Na4Ag2Br5Cl (Cmmm)

Na4Ag2Br5Cl was modelled from Na2AgCl3 (I4/mmm; itself a constructed crystal) by replacing 83.3% of the Cl by Br in an ordered pattern.

The geometry is from r2SCAN (our DFT code, 500 eV cutoff) under symmetry constraints. Single-point runs followed with the hybrid HSE06 (VASP). Values from PBEsol (our DFT code) follow a separate relaxation.

Computing times, on virtual CPUs of a shared AMD EPYC server
Method | k-points | One run
r2SCAN (our DFT code) | 5×5×5 | 66 s on 1 CPU
PBEsol (our DFT code) | 5×5×5 | 38 s on 1 CPU
r2SCAN+D3(BJ)-ATM (our DFT code) | 5×5×5 | 49 s on 2 CPUs
HSE06 (VASP) | 3×3×3 | not given
DSH (our DFT code) | 3×3×3 | 59 s on 2 CPUs
One run is the wall time to compute the 12-atom cell from scratch, at fixed geometry with those k-points, plus any analysis of its bands, orbitals and charges, which differs between methods. One run of DSH (our DFT code) leaves out the run for its permittivity.

The formation energy's elemental references include the Br2 molecule.

Property | r2SCAN | HSE06 | PBEsol
Band gap (eV) | 2.49 | 3.28 | 1.76
Formation energy (eV/atom) | −1.461 | n/a | −1.248
Volume per atom (Å³) | 24.90 | n/a | 24.21
Mean static permittivity | 11.0 | n/a | n/a
Bulk modulus (GPa) | n/a | n/a | 28
Harmonic-mean electron mass (m_e) | 0.336 | n/a | 0.296

In r2SCAN the gap is indirect; the valence edge is mainly Ag d and Br p. The hybrid DSH in our DFT code disagrees on the band gap, giving 4.99 eV. mBEEF in the program VASP has no result, as its relaxation didn't settle in 14 steps.

At 0 K, r2SCAN finds no imaginary vibration at the zone centre, though PBEsol finds a vibration that is very soft or unstable. Its r2SCAN energy of mixing from Na2AgCl3 and Na2AgBr3 in the I4/mmm structure is +9 meV/atom.

The crystal is orthorhombic, Cmmm (No. 65), with a = 5.862 Å, b = 17.399 Å, c = 5.861 Å. Its sites are Na 4i (0, 0.3339, 0), 4j (0, 0.1577, 1/2); Br 2b (0, 1/2, 0), 4i (0, 0.1633, 0), 4j (0, 0.3353, 1/2); Cl 2d (0, 0, 1/2); Ag 2a (0, 0, 0), 2c (0, 1/2, 1/2).